Relaxed structures from a DFT study of Bi at the coincidence interface of Cu(111) with two sheets of graphene

They can include metastable forms and reference structures, such as a clean host or a free molecule. Learned potentials proposed many of the starting structures, and made any amorphous part.

A slab (BiC52Cu83), relaxed in r2SCAN+rVV10 with the first 38 atoms held:
136
Lattice="7.5521 4.3602 0 -7.5521 4.3602 0 0 0 31.86" pbc="T T F"
C -0.976 0.972 9.832
C 1.734 1.643 9.83
C 3.09 1.979 9.83
C -0.589 2.314 9.825
C 0.766 2.649 9.824
C -2.912 2.985 9.829
C -1.557 3.321 9.824
C 3.477 3.32 9.829
C -5.236 3.655 9.83
C 4.833 3.656 9.832
C -3.881 3.991 9.83
C 1.154 3.991 9.818
C 2.509 4.326 9.824
C -6.204 4.662 9.83
C -1.17 4.662 9.818
C 0.186 4.997 9.815
C 5.22 4.997 9.832
C -3.493 5.333 9.83
C -2.138 5.668 9.824
C 2.897 5.668 9.825
C 4.252 6.003 9.832
C 0.573 6.339 9.818
C 1.929 6.674 9.824
C -1.75 7.01 9.825
C -0.395 7.345 9.824
C -0.008 8.686 9.829
Cu -1.072 1.363 13.087
Cu 1.446 1.365 13.088
Cu -4.851 3.544 13.088
Cu -2.331 3.541 13.09
Cu 0.188 3.544 13.093
Cu 2.705 3.545 13.09
Cu 5.219 3.543 13.087
Cu -3.59 5.722 13.088
Cu -1.074 5.722 13.093
Cu 1.443 5.726 13.093
Cu 3.962 5.725 13.087
Cu 0.183 7.905 13.09
C 0.332 1.253 6.467
C 1.687 1.589 6.468
C -1.992 1.924 6.468
C -0.636 2.26 6.467
C -4.316 2.595 6.468
C -2.96 2.93 6.468
C 2.075 2.93 6.467
C 3.43 3.266 6.468
C -5.284 3.601 6.467
C -0.249 3.601 6.466
C 1.106 3.937 6.466
C 6.141 3.937 6.468
C -2.573 4.272 6.467
C -1.217 4.607 6.466
C 3.817 4.607 6.468
C -4.897 4.943 6.468
C 5.173 4.943 6.468
C -3.541 5.278 6.468
C 1.494 5.278 6.466
C 2.849 5.614 6.467
C -0.83 5.949 6.466
C 0.525 6.284 6.466
C -3.154 6.62 6.467
C -1.798 6.955 6.467
C 0.913 7.626 6.467
C -0.055 8.632 6.467
Cu 0.186 0.638 15.126
Cu -3.592 2.817 15.126
Cu -1.074 2.816 15.127
Cu 1.445 2.817 15.128
Cu 3.963 2.817 15.126
Cu -4.847 4.998 15.126
Cu -2.331 4.997 15.128
Cu 0.185 4.996 15.128
Cu 2.702 4.997 15.127
Cu 5.219 4.998 15.123
Cu -1.073 7.178 15.127
Cu 1.443 7.179 15.128
Cu -2.329 2.091 17.177
Cu 0.19 2.095 17.178
Cu 2.708 2.093 17.177
Cu -6.104 4.274 17.175
Cu -3.587 4.274 17.177
Cu -1.067 4.272 17.178
Cu 1.446 4.274 17.178
Cu 3.967 4.276 17.176
Cu 6.483 4.273 17.175
Cu -2.329 6.452 17.177
Cu 0.189 6.454 17.177
Cu 2.708 6.453 17.178
Cu -1.066 1.366 19.235
Cu 1.448 1.367 19.235
Cu -4.845 3.547 19.235
Cu -2.326 3.548 19.226
Cu 2.71 3.547 19.226
Cu 5.227 3.546 19.234
Cu 0.191 3.552 19.239
Cu -3.589 5.725 19.239
Cu -1.069 5.729 19.235
Cu 1.45 5.73 19.235
Cu 3.971 5.726 19.238
Cu 0.191 7.908 19.233
Cu 0.189 0.637 21.297
Cu -3.582 2.818 21.286
Cu -1.069 2.824 21.285
Cu 1.449 2.825 21.286
Cu 3.959 2.817 21.288
Cu -4.855 4.995 21.301
Cu -2.334 4.996 21.288
Cu 0.189 5.009 21.296
Cu 2.711 4.999 21.285
Cu 5.232 4.995 21.296
Cu -1.068 7.181 21.295
Cu 1.445 7.182 21.297
Cu -2.319 2.092 23.332
Cu 0.193 2.093 23.332
Cu 2.704 2.091 23.334
Cu -3.591 4.272 23.334
Cu -1.066 4.283 23.334
Cu 1.452 4.282 23.332
Cu 3.975 4.272 23.334
Cu -2.325 6.455 23.332
Cu 2.708 6.457 23.332
Cu -6.122 4.263 23.374
Cu 6.503 4.264 23.37
Cu 0.191 6.476 23.37
Cu -1.077 1.398 25.378
Cu 1.468 1.398 25.384
Cu -4.808 3.549 25.384
Cu 2.713 3.549 25.364
Cu 5.199 3.547 25.383
Cu -2.323 3.551 25.364
Cu 0.195 3.553 25.358
Cu -3.583 5.729 25.362
Cu -1.082 5.704 25.383
Cu 1.471 5.705 25.378
Cu 3.973 5.729 25.357
Bi 0.196 7.911 26.394

A slab (BiC52Cu84), relaxed in r2SCAN+rVV10 with the first 38 atoms held:
137
Lattice="7.5521 4.3602 0 -7.5521 4.3602 0 0 0 31.86" pbc="T T F"
C -0.976 0.972 9.832
C 1.734 1.643 9.83
C 3.09 1.979 9.83
C -0.589 2.314 9.825
C 0.766 2.649 9.824
C -2.912 2.985 9.829
C -1.557 3.321 9.824
C 3.477 3.32 9.829
C -5.236 3.655 9.83
C 4.833 3.656 9.832
C -3.881 3.991 9.83
C 1.154 3.991 9.818
C 2.509 4.326 9.824
C -6.204 4.662 9.83
C -1.17 4.662 9.818
C 0.186 4.997 9.815
C 5.22 4.997 9.832
C -3.493 5.333 9.83
C -2.138 5.668 9.824
C 2.897 5.668 9.825
C 4.252 6.003 9.832
C 0.573 6.339 9.818
C 1.929 6.674 9.824
C -1.75 7.01 9.825
C -0.395 7.345 9.824
C -0.008 8.686 9.829
Cu -1.072 1.363 13.087
Cu 1.446 1.365 13.088
Cu -4.851 3.544 13.088
Cu -2.331 3.541 13.09
Cu 0.188 3.544 13.093
Cu 2.705 3.545 13.09
Cu 5.219 3.543 13.087
Cu -3.59 5.722 13.088
Cu -1.074 5.722 13.093
Cu 1.443 5.726 13.093
Cu 3.962 5.725 13.087
Cu 0.183 7.905 13.09
C 0.266 1.322 6.467
C 1.621 1.657 6.467
C -2.058 1.993 6.468
C -0.703 2.328 6.467
C -4.382 2.664 6.467
C -3.026 2.999 6.468
C 2.009 2.999 6.467
C 3.364 3.335 6.467
C -5.35 3.67 6.467
C -0.315 3.67 6.466
C 1.04 4.005 6.466
C 6.075 4.005 6.468
C -2.639 4.341 6.467
C 7.431 4.341 6.467
C -1.283 4.676 6.466
C 3.751 4.676 6.468
C -4.963 5.011 6.468
C 5.107 5.012 6.468
C -3.607 5.347 6.468
C 1.428 5.347 6.466
C 2.783 5.682 6.467
C -0.896 6.018 6.466
C 0.459 6.353 6.466
C -3.22 6.688 6.468
C -1.864 7.024 6.467
C 0.847 7.695 6.467
Cu 0.186 0.637 15.126
Cu -3.591 2.816 15.126
Cu -1.075 2.816 15.127
Cu 1.445 2.817 15.127
Cu 3.963 2.816 15.124
Cu -4.85 4.997 15.127
Cu -2.333 4.997 15.126
Cu 0.185 4.996 15.13
Cu 2.702 4.997 15.127
Cu 5.219 4.998 15.125
Cu -1.075 7.177 15.125
Cu 1.443 7.179 15.128
Cu -2.329 2.092 17.18
Cu 0.189 2.093 17.176
Cu 2.708 2.094 17.175
Cu -6.104 4.274 17.179
Cu -3.585 4.273 17.175
Cu -1.072 4.273 17.176
Cu 1.447 4.273 17.181
Cu 3.965 4.271 17.175
Cu 6.483 4.272 17.174
Cu -2.328 6.453 17.18
Cu 0.188 6.454 17.175
Cu 2.707 6.452 17.176
Cu -1.067 1.362 19.233
Cu 1.45 1.369 19.232
Cu -4.842 3.546 19.232
Cu -2.329 3.543 19.237
Cu 0.185 3.545 19.233
Cu 2.704 3.547 19.237
Cu 5.224 3.548 19.233
Cu -3.589 5.725 19.233
Cu -1.068 5.725 19.234
Cu 1.446 5.73 19.233
Cu 3.962 5.723 19.232
Cu 0.192 7.908 19.237
Cu 0.194 0.643 21.295
Cu -3.588 2.811 21.294
Cu -1.071 2.812 21.295
Cu 1.44 2.823 21.294
Cu 3.962 2.82 21.282
Cu -4.85 4.997 21.291
Cu -2.329 4.996 21.282
Cu 0.191 4.997 21.291
Cu 2.7 5.002 21.295
Cu 5.223 5.003 21.291
Cu -1.067 7.181 21.284
Cu 1.454 7.182 21.295
Cu 2.708 2.094 23.332
Cu -3.585 4.273 23.332
Cu -1.067 4.275 23.337
Cu 3.969 4.274 23.337
Cu 6.485 4.275 23.335
Cu -2.326 6.454 23.329
Cu 0.192 6.453 23.335
Cu -2.326 2.103 23.365
Cu 0.192 2.095 23.352
Cu -6.108 4.271 23.362
Cu 1.458 4.27 23.365
Cu 2.71 6.454 23.352
Cu -1.065 1.388 25.388
Cu 1.432 1.36 25.386
Cu -4.859 3.536 25.386
Cu 0.208 3.539 25.389
Cu 2.727 3.538 25.423
Cu -2.325 3.568 25.424
Cu 5.231 3.607 25.378
Cu -3.64 5.696 25.366
Cu -1.013 5.702 25.377
Cu 1.47 5.719 25.388
Cu 3.968 5.746 25.389
Cu 0.179 7.901 25.418
Bi -2.347 6.44 27.488

A slab (BiC52Cu84), relaxed in r2SCAN+rVV10 with the first 38 atoms held:
137
Lattice="7.5521 4.3602 0 -7.5521 4.3602 0 0 0 31.86" pbc="T T F"
C -0.976 0.972 9.832
C 1.734 1.643 9.83
C 3.09 1.979 9.83
C -0.589 2.314 9.825
C 0.766 2.649 9.824
C -2.912 2.985 9.829
C -1.557 3.321 9.824
C 3.477 3.32 9.829
C -5.236 3.655 9.83
C 4.833 3.656 9.832
C -3.881 3.991 9.83
C 1.154 3.991 9.818
C 2.509 4.326 9.824
C -6.204 4.662 9.83
C -1.17 4.662 9.818
C 0.186 4.997 9.815
C 5.22 4.997 9.832
C -3.493 5.333 9.83
C -2.138 5.668 9.824
C 2.897 5.668 9.825
C 4.252 6.003 9.832
C 0.573 6.339 9.818
C 1.929 6.674 9.824
C -1.75 7.01 9.825
C -0.395 7.345 9.824
C -0.008 8.686 9.829
Cu -1.072 1.363 13.087
Cu 1.446 1.365 13.088
Cu -4.851 3.544 13.088
Cu -2.331 3.541 13.09
Cu 0.188 3.544 13.093
Cu 2.705 3.545 13.09
Cu 5.219 3.543 13.087
Cu -3.59 5.722 13.088
Cu -1.074 5.722 13.093
Cu 1.443 5.726 13.093
Cu 3.962 5.725 13.087
Cu 0.183 7.905 13.09
C -0.001 0.012 6.468
C 0.387 1.353 6.468
C 1.742 1.689 6.468
C -1.937 2.024 6.468
C -0.582 2.36 6.468
C -4.261 2.695 6.468
C -2.905 3.03 6.468
C 2.129 3.03 6.468
C 3.485 3.366 6.468
C -5.229 3.701 6.468
C -0.194 3.701 6.467
C 1.161 4.037 6.467
C 6.196 4.036 6.468
C -2.518 4.372 6.468
C -1.163 4.707 6.467
C 3.872 4.707 6.468
C -4.842 5.043 6.468
C 5.228 5.043 6.469
C -3.486 5.378 6.468
C 1.549 5.378 6.467
C 2.904 5.713 6.468
C -0.775 6.049 6.467
C 0.58 6.384 6.467
C -3.099 6.72 6.468
C -1.744 7.055 6.468
C 0.967 7.726 6.468
Cu 0.186 0.638 15.126
Cu -3.591 2.817 15.128
Cu -1.074 2.816 15.124
Cu 1.445 2.817 15.13
Cu 3.962 2.817 15.127
Cu -4.849 4.997 15.124
Cu -2.332 4.996 15.128
Cu 0.185 4.996 15.13
Cu 2.703 4.997 15.124
Cu 5.219 4.998 15.125
Cu -1.074 7.178 15.123
Cu 1.444 7.178 15.128
Cu -2.326 2.093 17.177
Cu 0.189 2.094 17.178
Cu 2.708 2.092 17.177
Cu -6.102 4.275 17.176
Cu -3.587 4.273 17.177
Cu -1.069 4.27 17.178
Cu 1.45 4.275 17.179
Cu 3.964 4.275 17.177
Cu 6.483 4.272 17.174
Cu -2.326 6.454 17.175
Cu 0.188 6.454 17.175
Cu 2.707 6.452 17.177
Cu -1.069 1.364 19.232
Cu 1.451 1.369 19.236
Cu -4.842 3.547 19.236
Cu -2.329 3.545 19.237
Cu 0.192 3.544 19.237
Cu 2.706 3.546 19.237
Cu 5.222 3.549 19.23
Cu -3.583 5.728 19.231
Cu -1.068 5.723 19.231
Cu 1.447 5.728 19.232
Cu 3.965 5.73 19.236
Cu 0.193 7.909 19.23
Cu 0.192 0.642 21.287
Cu -3.587 2.821 21.312
Cu -1.069 2.812 21.291
Cu 1.449 2.819 21.312
Cu 3.962 2.821 21.289
Cu -4.837 5.004 21.29
Cu -2.328 4.996 21.289
Cu 0.19 4.996 21.287
Cu 2.7 5.004 21.291
Cu 5.221 5.002 21.287
Cu -1.069 7.18 21.27
Cu 1.452 7.181 21.287
Cu -6.09 4.281 23.324
Cu -1.065 4.266 23.332
Cu 3.961 4.28 23.332
Cu 6.486 4.268 23.328
Cu -2.317 6.46 23.33
Cu 0.186 6.458 23.328
Cu -2.32 2.081 23.361
Cu 0.188 2.08 23.361
Cu 2.725 2.099 23.359
Cu -3.572 4.286 23.359
Cu 1.442 4.286 23.361
Cu 2.695 6.458 23.361
Cu -1.065 1.341 25.431
Cu 1.479 1.382 25.387
Cu -2.322 3.521 25.388
Cu 0.19 3.522 25.39
Cu -4.817 3.565 25.387
Cu 2.688 3.564 25.388
Cu 5.168 3.582 25.366
Cu -3.561 5.742 25.425
Cu -1.067 5.66 25.367
Cu 1.428 5.743 25.431
Cu 3.945 5.739 25.389
Cu 0.261 7.948 25.352
Bi -1.036 7.2 27.468

A slab (BiC52Cu84), relaxed in r2SCAN+rVV10 with the first 38 atoms held:
137
Lattice="7.5521 4.3602 0 -7.5521 4.3602 0 0 0 31.86" pbc="T T F"
C -0.976 0.972 9.832
C 1.734 1.643 9.83
C 3.09 1.979 9.83
C -0.589 2.314 9.825
C 0.766 2.649 9.824
C -2.912 2.985 9.829
C -1.557 3.321 9.824
C 3.477 3.32 9.829
C -5.236 3.655 9.83
C 4.833 3.656 9.832
C -3.881 3.991 9.83
C 1.154 3.991 9.818
C 2.509 4.326 9.824
C -6.204 4.662 9.83
C -1.17 4.662 9.818
C 0.186 4.997 9.815
C 5.22 4.997 9.832
C -3.493 5.333 9.83
C -2.138 5.668 9.824
C 2.897 5.668 9.825
C 4.252 6.003 9.832
C 0.573 6.339 9.818
C 1.929 6.674 9.824
C -1.75 7.01 9.825
C -0.395 7.345 9.824
C -0.008 8.686 9.829
Cu -1.072 1.363 13.087
Cu 1.446 1.365 13.088
Cu -4.851 3.544 13.088
Cu -2.331 3.541 13.09
Cu 0.188 3.544 13.093
Cu 2.705 3.545 13.09
Cu 5.219 3.543 13.087
Cu -3.59 5.722 13.088
Cu -1.074 5.722 13.093
Cu 1.443 5.726 13.093
Cu 3.962 5.725 13.087
Cu 0.183 7.905 13.09
Bi 1.606 3.434 3.742
C 2.035 2.989 6.31
C 1.053 4.008 6.311
C 1.636 1.642 6.416
C 3.397 3.333 6.416
C -0.307 3.663 6.419
C 1.451 5.353 6.418
C 0.284 1.315 6.488
C -2.039 1.99 6.533
C -0.687 2.325 6.492
C -4.363 2.659 6.519
C -3.008 2.995 6.52
C -5.331 3.665 6.501
C 6.096 4.001 6.517
C -2.623 4.337 6.493
C 7.451 4.337 6.516
C -1.267 4.672 6.464
C 3.776 4.672 6.491
C -4.944 5.005 6.47
C 5.128 5.006 6.532
C -3.589 5.343 6.468
C 2.804 5.681 6.489
C -0.875 6.013 6.464
C 0.481 6.351 6.468
C -3.196 6.684 6.463
C -1.841 7.019 6.49
C 0.867 7.691 6.499
Cu 0.185 0.638 15.126
Cu -3.592 2.817 15.125
Cu -1.074 2.816 15.127
Cu 1.445 2.817 15.127
Cu 3.962 2.816 15.126
Cu -4.85 4.997 15.126
Cu -2.333 4.996 15.127
Cu 0.185 4.997 15.129
Cu 2.703 4.997 15.127
Cu 5.22 4.997 15.124
Cu -1.074 7.177 15.127
Cu 1.443 7.178 15.127
Cu -2.328 2.093 17.176
Cu 0.19 2.093 17.177
Cu 2.708 2.093 17.177
Cu -6.104 4.274 17.177
Cu -3.586 4.273 17.177
Cu -1.069 4.273 17.178
Cu 1.449 4.273 17.178
Cu 3.966 4.273 17.176
Cu 6.483 4.274 17.176
Cu -2.327 6.453 17.177
Cu 0.19 6.454 17.178
Cu 2.707 6.453 17.177
Cu -1.069 1.366 19.233
Cu 1.448 1.366 19.234
Cu -4.846 3.546 19.234
Cu -2.328 3.546 19.234
Cu 0.189 3.546 19.234
Cu 2.707 3.546 19.234
Cu 5.224 3.546 19.233
Cu -3.587 5.726 19.234
Cu -1.069 5.726 19.234
Cu 1.448 5.726 19.234
Cu 3.965 5.726 19.233
Cu 0.189 7.907 19.234
Cu 0.189 0.639 21.291
Cu -3.587 2.819 21.291
Cu -1.069 2.819 21.291
Cu 1.448 2.819 21.291
Cu 3.965 2.819 21.291
Cu -4.845 5 21.291
Cu -2.328 4.999 21.291
Cu 0.189 4.999 21.291
Cu 2.707 5 21.291
Cu 5.224 5 21.291
Cu -1.069 7.18 21.291
Cu 1.448 7.18 21.291
Cu -2.323 2.096 23.342
Cu 0.194 2.095 23.342
Cu 2.712 2.095 23.342
Cu -6.099 4.276 23.342
Cu -3.582 4.276 23.342
Cu -1.064 4.276 23.342
Cu 1.453 4.276 23.342
Cu 3.97 4.276 23.342
Cu 6.488 4.276 23.342
Cu -2.323 6.456 23.342
Cu 0.194 6.456 23.342
Cu 2.712 6.456 23.342
Cu -1.065 1.368 25.381
Cu 1.452 1.368 25.381
Cu -4.841 3.548 25.381
Cu -2.324 3.548 25.381
Cu 0.193 3.548 25.381
Cu 2.711 3.548 25.381
Cu 5.228 3.548 25.381
Cu -3.583 5.729 25.381
Cu -1.065 5.729 25.381
Cu 1.452 5.728 25.381
Cu 3.969 5.729 25.381
Cu 0.193 7.909 25.381

A slab (BiC52Cu84, net moment 3 μB), relaxed in r2SCAN+rVV10 with the first 38 atoms held:
137
Lattice="7.5521 4.3602 0 -7.5521 4.3602 0 0 0 31.86" pbc="T T F"
C -0.976 0.972 9.832
C 1.734 1.643 9.83
C 3.09 1.979 9.83
C -0.589 2.314 9.825
C 0.766 2.649 9.824
C -2.912 2.985 9.829
C -1.557 3.321 9.824
C 3.477 3.32 9.829
C -5.236 3.655 9.83
C 4.833 3.656 9.832
C -3.881 3.991 9.83
C 1.154 3.991 9.818
C 2.509 4.326 9.824
C -6.204 4.662 9.83
C -1.17 4.662 9.818
C 0.186 4.997 9.815
C 5.22 4.997 9.832
C -3.493 5.333 9.83
C -2.138 5.668 9.824
C 2.897 5.668 9.825
C 4.252 6.003 9.832
C 0.573 6.339 9.818
C 1.929 6.674 9.824
C -1.75 7.01 9.825
C -0.395 7.345 9.824
C -0.008 8.686 9.829
Cu -1.072 1.363 13.087
Cu 1.446 1.365 13.088
Cu -4.851 3.544 13.088
Cu -2.331 3.541 13.09
Cu 0.188 3.544 13.093
Cu 2.705 3.545 13.09
Cu 5.219 3.543 13.087
Cu -3.59 5.722 13.088
Cu -1.074 5.722 13.093
Cu 1.443 5.726 13.093
Cu 3.962 5.725 13.087
Cu 0.183 7.905 13.09
Bi 0.829 2.647 2.843
C 0.341 1.32 6.481
C 1.697 1.656 6.482
C -1.983 1.991 6.469
C -0.628 2.327 6.479
C -4.307 2.662 6.462
C -2.951 2.998 6.464
C 2.084 2.998 6.482
C 3.439 3.333 6.471
C -5.275 3.669 6.465
C -0.24 3.669 6.478
C 1.116 4.004 6.48
C 6.15 4.004 6.464
C -2.564 4.339 6.464
C 7.506 4.339 6.47
C -1.208 4.675 6.467
C 3.826 4.675 6.465
C -4.887 5.01 6.471
C 5.182 5.01 6.465
C -3.532 5.346 6.465
C 1.503 5.345 6.468
C 2.858 5.681 6.464
C -0.821 6.016 6.463
C 0.535 6.352 6.463
C -3.145 6.687 6.465
C -1.789 7.023 6.461
C 0.922 7.693 6.464
Cu 0.185 0.638 15.126
Cu -3.592 2.817 15.126
Cu -1.074 2.816 15.127
Cu 1.445 2.817 15.127
Cu 3.962 2.816 15.126
Cu -4.85 4.997 15.126
Cu -2.333 4.996 15.127
Cu 0.185 4.997 15.129
Cu 2.703 4.997 15.127
Cu 5.22 4.997 15.124
Cu -1.074 7.177 15.127
Cu 1.443 7.178 15.127
Cu -2.328 2.093 17.176
Cu 0.19 2.093 17.177
Cu 2.708 2.093 17.177
Cu -6.104 4.274 17.177
Cu -3.587 4.273 17.177
Cu -1.069 4.273 17.178
Cu 1.449 4.273 17.178
Cu 3.966 4.273 17.176
Cu 6.483 4.274 17.176
Cu -2.327 6.453 17.177
Cu 0.19 6.454 17.178
Cu 2.707 6.453 17.177
Cu -1.07 1.366 19.233
Cu 1.448 1.366 19.234
Cu -4.846 3.546 19.234
Cu -2.328 3.546 19.234
Cu 0.189 3.546 19.234
Cu 2.707 3.546 19.234
Cu 5.224 3.546 19.233
Cu -3.587 5.726 19.234
Cu -1.07 5.726 19.234
Cu 1.448 5.726 19.234
Cu 3.965 5.726 19.233
Cu 0.189 7.906 19.234
Cu 0.189 0.639 21.291
Cu -3.587 2.819 21.291
Cu -1.07 2.819 21.291
Cu 1.448 2.819 21.291
Cu 3.965 2.819 21.291
Cu -4.846 4.999 21.291
Cu -2.328 4.999 21.291
Cu 0.189 4.999 21.291
Cu 2.706 4.999 21.291
Cu 5.224 4.999 21.291
Cu -1.07 7.179 21.291
Cu 1.448 7.179 21.291
Cu -2.324 2.095 23.342
Cu 0.194 2.095 23.342
Cu 2.711 2.095 23.342
Cu -6.1 4.275 23.342
Cu -3.582 4.275 23.342
Cu -1.065 4.275 23.342
Cu 1.453 4.275 23.342
Cu 3.97 4.275 23.342
Cu 6.487 4.275 23.342
Cu -2.323 6.456 23.342
Cu 0.194 6.455 23.342
Cu 2.711 6.455 23.342
Cu -1.066 1.368 25.381
Cu 1.452 1.368 25.381
Cu -4.842 3.548 25.381
Cu -2.324 3.548 25.381
Cu 0.193 3.548 25.381
Cu 2.71 3.548 25.381
Cu 5.228 3.548 25.381
Cu -3.583 5.728 25.381
Cu -1.066 5.728 25.381
Cu 1.452 5.728 25.381
Cu 3.969 5.728 25.381
Cu 0.193 7.908 25.381
